Relaxed structures: Li4OBr2

In Li4OBr2, a fraction x of the Br atoms was replaced by Cl. Every composition used one cell of 14 atoms with 4 of these sites, and the atoms and the lattice relaxed.

Li4OBr2 (Fmmm), relaxed in HSE06 (VASP):
{"group": "Fmmm", "cell": {"a": 5.518, "b": 5.52, "c": 13.791}, "sites": [["Br", "8i", 0, 0, 0.3482], ["Li", "8e", 0.25, 0.25, 0], ["Li", "8i", 0, 0, 0.1365], ["O", "4a", 0, 0, 0]]}

Li4OBr2 (started in Fmmm), relaxed in PBEsol (ABINIT):
{"group": "I4/mmm", "cell": {"a": 3.891, "c": 13.542}, "sites": [["Br", "4e", 0, 0, 0.347], ["Li", "4c", 0, 0.5, 0], ["Li", "4e", 0, 0, 0.1392], ["O", "2a", 0, 0, 0]]}

Li4OBr2 (started in Fmmm), relaxed in r2SCAN (VASP):
{"group": "I4/mmm", "cell": {"a": 3.916, "c": 13.584}, "sites": [["Br", "4e", 0, 0, 0.348], ["Li", "4c", 0, 0.5, 0], ["Li", "4e", 0, 0, 0.1388], ["O", "2a", 0, 0, 0]]}

Li4OBr2 (started in Fmmm), relaxed in vdW-DF3-opt2 (Quantum ESPRESSO):
{"group": "I4/mmm", "cell": {"a": 3.914, "c": 13.601}, "sites": [["Br", "4e", 0, 0, 0.3465], ["Li", "4c", 0, 0.5, 0], ["Li", "4e", 0, 0, 0.1396], ["O", "2a", 0, 0, 0]]}

Li4OBr2 (Fmmm), relaxed in LDA (VASP):
{"group": "Fmmm", "cell": {"a": 5.414, "b": 5.415, "c": 13.268}, "sites": [["Br", "8i", 0, 0, 0.3466], ["Li", "8e", 0.25, 0.25, 0], ["Li", "8i", 0, 0, 0.1404], ["O", "4a", 0, 0, 0]]}

Li4OBr2 (started in Fmmm), relaxed in PBEsol+D3 (SIESTA):
{"group": "I4/mmm", "cell": {"a": 3.882, "c": 13.349}, "sites": [["Br", "4e", 0, 0, 0.3466], ["Li", "4c", 0, 0.5, 0], ["Li", "4e", 0, 0, 0.1429], ["O", "2a", 0, 0, 0]]}

Li8O2Br3Cl (Amm2), relaxed in PBEsol (ABINIT):
{"group": "Amm2", "cell": {"a": 5.465, "b": 5.465, "c": 13.377}, "sites": [["Br", "2a", 0, 0, 0.6557], ["Br", "2b", 0.5, 0, 0.1558], ["Br", "2b", 0.5, 0, 0.8465], ["Cl", "2a", 0, 0, 0.3549], ["Li", "2a", 0, 0, 0.1415], ["Li", "2a", 0, 0, 0.8587], ["Li", "2b", 0.5, 0, 0.358], ["Li", "2b", 0.5, 0, 0.6393], ["Li", "8f", 0.2478, 0.2479, 0.4977], ["O", "2a", 0, 0, 0.9998], ["O", "2b", 0.5, 0, 0.4989]]}

Li8O2Br3Cl (Amm2), relaxed in r2SCAN (VASP):
{"group": "Amm2", "cell": {"a": 5.492, "b": 5.49, "c": 13.443}, "sites": [["Br", "2a", 0, 0, 0.3449], ["Br", "2b", 0.5, 0, 0.1524], ["Br", "2b", 0.5, 0, 0.8446], ["Cl", "2a", 0, 0, 0.6439], ["Li", "2a", 0, 0, 0.1411], ["Li", "2a", 0, 0, 0.8595], ["Li", "2b", 0.5, 0, 0.3609], ["Li", "2b", 0.5, 0, 0.6411], ["Li", "8f", 0.2471, 0.2482, 0.5026], ["O", "2a", 0, 0, 0.0004], ["O", "2b", 0.5, 0, 0.5009]]}

Li8O2Br3Cl (Amm2), relaxed in vdW-DF3-opt2 (Quantum ESPRESSO):
{"group": "Amm2", "cell": {"a": 5.495, "b": 5.495, "c": 13.428}, "sites": [["Br", "2a", 0, 0, 0.6563], ["Br", "2b", 0.5, 0, 0.1565], ["Br", "2b", 0.5, 0, 0.8464], ["Cl", "2a", 0, 0, 0.3539], ["Li", "2a", 0, 0, 0.142], ["Li", "2a", 0, 0, 0.8583], ["Li", "2b", 0.5, 0, 0.3576], ["Li", "2b", 0.5, 0, 0.6397], ["Li", "8f", 0.2478, 0.248, 0.4976], ["O", "2a", 0, 0, 0.9998], ["O", "2b", 0.5, 0, 0.4989]]}

Li8O2Br3Cl (Amm2), relaxed in LDA (VASP):
{"group": "Amm2", "cell": {"a": 5.375, "b": 5.376, "c": 13.106}, "sites": [["Br", "2a", 0, 0, 0.6557], ["Br", "2b", 0.5, 0, 0.1558], ["Br", "2b", 0.5, 0, 0.8463], ["Cl", "2a", 0, 0, 0.3536], ["Li", "2a", 0, 0, 0.1431], ["Li", "2a", 0, 0, 0.8579], ["Li", "2b", 0.5, 0, 0.3571], ["Li", "2b", 0.5, 0, 0.6404], ["Li", "8f", 0.2478, 0.248, 0.4978], ["O", "2a", 0, 0, 0], ["O", "2b", 0.5, 0, 0.4989]]}

Li8O2Br3Cl (Amm2), relaxed in PBEsol+D3 (SIESTA):
{"group": "Amm2", "cell": {"a": 5.452, "b": 5.452, "c": 13.19}, "sites": [["Br", "2a", 0, 0, 0.345], ["Br", "2b", 0.5, 0, 0.1534], ["Br", "2b", 0.5, 0, 0.8449], ["Cl", "2a", 0, 0, 0.6487], ["Li", "2a", 0, 0, 0.1442], ["Li", "2a", 0, 0, 0.8535], ["Li", "2b", 0.5, 0, 0.3572], ["Li", "2b", 0.5, 0, 0.6451], ["Li", "8f", 0.248, 0.2484, 0.5018], ["O", "2a", 0, 0, 0.9998], ["O", "2b", 0.5, 0, 0.5011]]}

Li4OBrCl (Cmcm), relaxed in PBEsol (ABINIT):
{"group": "Cmcm", "cell": {"a": 5.43, "b": 13.119, "c": 5.437}, "sites": [["Br", "4c", 0, 0.4055, 0.25], ["Cl", "4c", 0, 0.0995, 0.25], ["Li", "4c", 0, 0.1035, 0.75], ["Li", "4c", 0, 0.3917, 0.75], ["Li", "8d", 0.25, 0.25, 0], ["O", "4c", 0, 0.2487, 0.75]]}

Li4OBrCl (Cmcm), relaxed in r2SCAN (VASP):
{"group": "Cmcm", "cell": {"a": 5.448, "b": 13.162, "c": 5.46}, "sites": [["Br", "4c", 0, 0.0951, 0.25], ["Cl", "4c", 0, 0.4, 0.25], ["Li", "4c", 0, 0.1089, 0.75], ["Li", "4c", 0, 0.3962, 0.75], ["Li", "8d", 0.25, 0.25, 0], ["O", "4c", 0, 0.2514, 0.75]]}

Li4OBrCl (Cmcm), relaxed in vdW-DF3-opt2 (Quantum ESPRESSO):
{"group": "Cmcm", "cell": {"a": 5.458, "b": 13.167, "c": 5.467}, "sites": [["Br", "4c", 0, 0.4057, 0.25], ["Cl", "4c", 0, 0.0985, 0.25], ["Li", "4c", 0, 0.1029, 0.75], ["Li", "4c", 0, 0.3921, 0.75], ["Li", "8d", 0.25, 0.25, 0], ["O", "4c", 0, 0.2487, 0.75]]}

Li4OBrCl (Cmcm), relaxed in LDA (VASP):
{"group": "Cmcm", "cell": {"a": 5.343, "b": 12.862, "c": 5.344}, "sites": [["Br", "4c", 0, 0.4054, 0.25], ["Cl", "4c", 0, 0.0991, 0.25], ["Li", "4c", 0, 0.1021, 0.75], ["Li", "4c", 0, 0.3923, 0.75], ["Li", "8d", 0.25, 0.25, 0], ["O", "4c", 0, 0.2483, 0.75]]}

Li4OBrCl (Cmcm), relaxed in PBEsol+D3 (SIESTA):
{"group": "Cmcm", "cell": {"a": 5.413, "b": 12.997, "c": 5.419}, "sites": [["Br", "4c", 0, 0.4048, 0.25], ["Cl", "4c", 0, 0.0981, 0.25], ["Li", "4c", 0, 0.1002, 0.75], ["Li", "4c", 0, 0.3942, 0.75], ["Li", "8d", 0.25, 0.25, 0], ["O", "4c", 0, 0.2484, 0.75]]}

Li8O2BrCl3 (Amm2), relaxed in PBEsol (ABINIT):
{"group": "Amm2", "cell": {"a": 5.396, "b": 5.397, "c": 12.899}, "sites": [["Br", "2a", 0, 0, 0.657], ["Cl", "2a", 0, 0, 0.3487], ["Cl", "2b", 0.5, 0, 0.1535], ["Cl", "2b", 0.5, 0, 0.8495], ["Li", "2a", 0, 0, 0.1472], ["Li", "2a", 0, 0, 0.8558], ["Li", "2b", 0.5, 0, 0.351], ["Li", "2b", 0.5, 0, 0.6461], ["Li", "8f", 0.2518, 0.2487, 0.998], ["O", "2a", 0, 0, 0.0003], ["O", "2b", 0.5, 0, 0.4987]]}

Li8O2BrCl3 (Amm2), relaxed in r2SCAN (VASP):
{"group": "Amm2", "cell": {"a": 5.41, "b": 5.415, "c": 12.935}, "sites": [["Br", "2a", 0, 0, 0.6574], ["Cl", "2a", 0, 0, 0.3502], ["Cl", "2b", 0.5, 0, 0.1543], ["Cl", "2b", 0.5, 0, 0.8513], ["Li", "2a", 0, 0, 0.1467], ["Li", "2a", 0, 0, 0.8556], ["Li", "2b", 0.5, 0, 0.3507], ["Li", "2b", 0.5, 0, 0.6456], ["Li", "8f", 0.2521, 0.2484, 0.9973], ["O", "2a", 0, 0, 0.0003], ["O", "2b", 0.5, 0, 0.4988]]}

Li8O2BrCl3 (Amm2), relaxed in vdW-DF3-opt2 (Quantum ESPRESSO):
{"group": "Amm2", "cell": {"a": 5.423, "b": 5.424, "c": 12.951}, "sites": [["Br", "2a", 0, 0, 0.6576], ["Cl", "2a", 0, 0, 0.3482], ["Cl", "2b", 0.5, 0, 0.1545], ["Cl", "2b", 0.5, 0, 0.8491], ["Li", "2a", 0, 0, 0.1476], ["Li", "2a", 0, 0, 0.8555], ["Li", "2b", 0.5, 0, 0.3505], ["Li", "2b", 0.5, 0, 0.6466], ["Li", "8f", 0.2518, 0.2489, 0.9978], ["O", "2a", 0, 0, 0.0003], ["O", "2b", 0.5, 0, 0.4987]]}

Li8O2BrCl3 (Amm2), relaxed in LDA (VASP):
{"group": "Amm2", "cell": {"a": 5.303, "b": 5.304, "c": 12.659}, "sites": [["Br", "2a", 0, 0, 0.6569], ["Cl", "2a", 0, 0, 0.3485], ["Cl", "2b", 0.5, 0, 0.1536], ["Cl", "2b", 0.5, 0, 0.8492], ["Li", "2a", 0, 0, 0.1482], ["Li", "2a", 0, 0, 0.8553], ["Li", "2b", 0.5, 0, 0.3502], ["Li", "2b", 0.5, 0, 0.6471], ["Li", "8f", 0.2518, 0.2487, 0.998], ["O", "2a", 0, 0, 0.0005], ["O", "2b", 0.5, 0, 0.4987]]}

Li8O2BrCl3 (Amm2), relaxed in PBEsol+D3 (SIESTA):
{"group": "Amm2", "cell": {"a": 5.381, "b": 5.382, "c": 12.799}, "sites": [["Br", "2a", 0, 0, 0.656], ["Cl", "2a", 0, 0, 0.3481], ["Cl", "2b", 0.5, 0, 0.1536], ["Cl", "2b", 0.5, 0, 0.8485], ["Li", "2a", 0, 0, 0.1501], ["Li", "2a", 0, 0, 0.8538], ["Li", "2b", 0.5, 0, 0.3486], ["Li", "2b", 0.5, 0, 0.649], ["Li", "8f", 0.2518, 0.2488, 0.9982], ["O", "2a", 0, 0, 0.0005], ["O", "2b", 0.5, 0, 0.4988]]}

Li4OCl2 (I4/mmm), relaxed in HSE06 (VASP):
{"group": "I4/mmm", "cell": {"a": 3.807, "c": 12.745}, "sites": [["Cl", "4e", 0, 0, 0.3465], ["Li", "4c", 0, 0.5, 0], ["Li", "4e", 0, 0, 0.1482], ["O", "2a", 0, 0, 0]]}

Li4OCl2 (I4/mmm), relaxed in PBEsol (ABINIT):
{"group": "I4/mmm", "cell": {"a": 3.789, "c": 12.666}, "sites": [["Cl", "4e", 0, 0, 0.3466], ["Li", "4c", 0, 0.5, 0], ["Li", "4e", 0, 0, 0.1494], ["O", "2a", 0, 0, 0]]}

Li4OCl2 (started in I4/mmm), relaxed in r2SCAN (VASP):
{"group": "Fmmm", "cell": {"a": 5.364, "b": 5.37, "c": 12.679}, "sites": [["Cl", "8i", 0, 0, 0.3468], ["Li", "8e", 0.25, 0.25, 0], ["Li", "8i", 0, 0, 0.1497], ["O", "4a", 0, 0, 0]]}

Li4OCl2 (I4/mmm), relaxed in vdW-DF3-opt2 (Quantum ESPRESSO):
{"group": "I4/mmm", "cell": {"a": 3.807, "c": 12.719}, "sites": [["Cl", "4e", 0, 0, 0.3459], ["Li", "4c", 0, 0.5, 0], ["Li", "4e", 0, 0, 0.1498], ["O", "2a", 0, 0, 0]]}

Li4OCl2 (I4/mmm), relaxed in LDA (VASP):
{"group": "I4/mmm", "cell": {"a": 3.723, "c": 12.436}, "sites": [["Cl", "4e", 0, 0, 0.3465], ["Li", "4c", 0, 0.5, 0], ["Li", "4e", 0, 0, 0.1502], ["O", "2a", 0, 0, 0]]}

Li4OCl2 (I4/mmm), relaxed in PBEsol+D3 (SIESTA):
{"group": "I4/mmm", "cell": {"a": 3.777, "c": 12.598}, "sites": [["Cl", "4e", 0, 0, 0.3466], ["Li", "4c", 0, 0.5, 0], ["Li", "4e", 0, 0, 0.1516], ["O", "2a", 0, 0, 0]]}
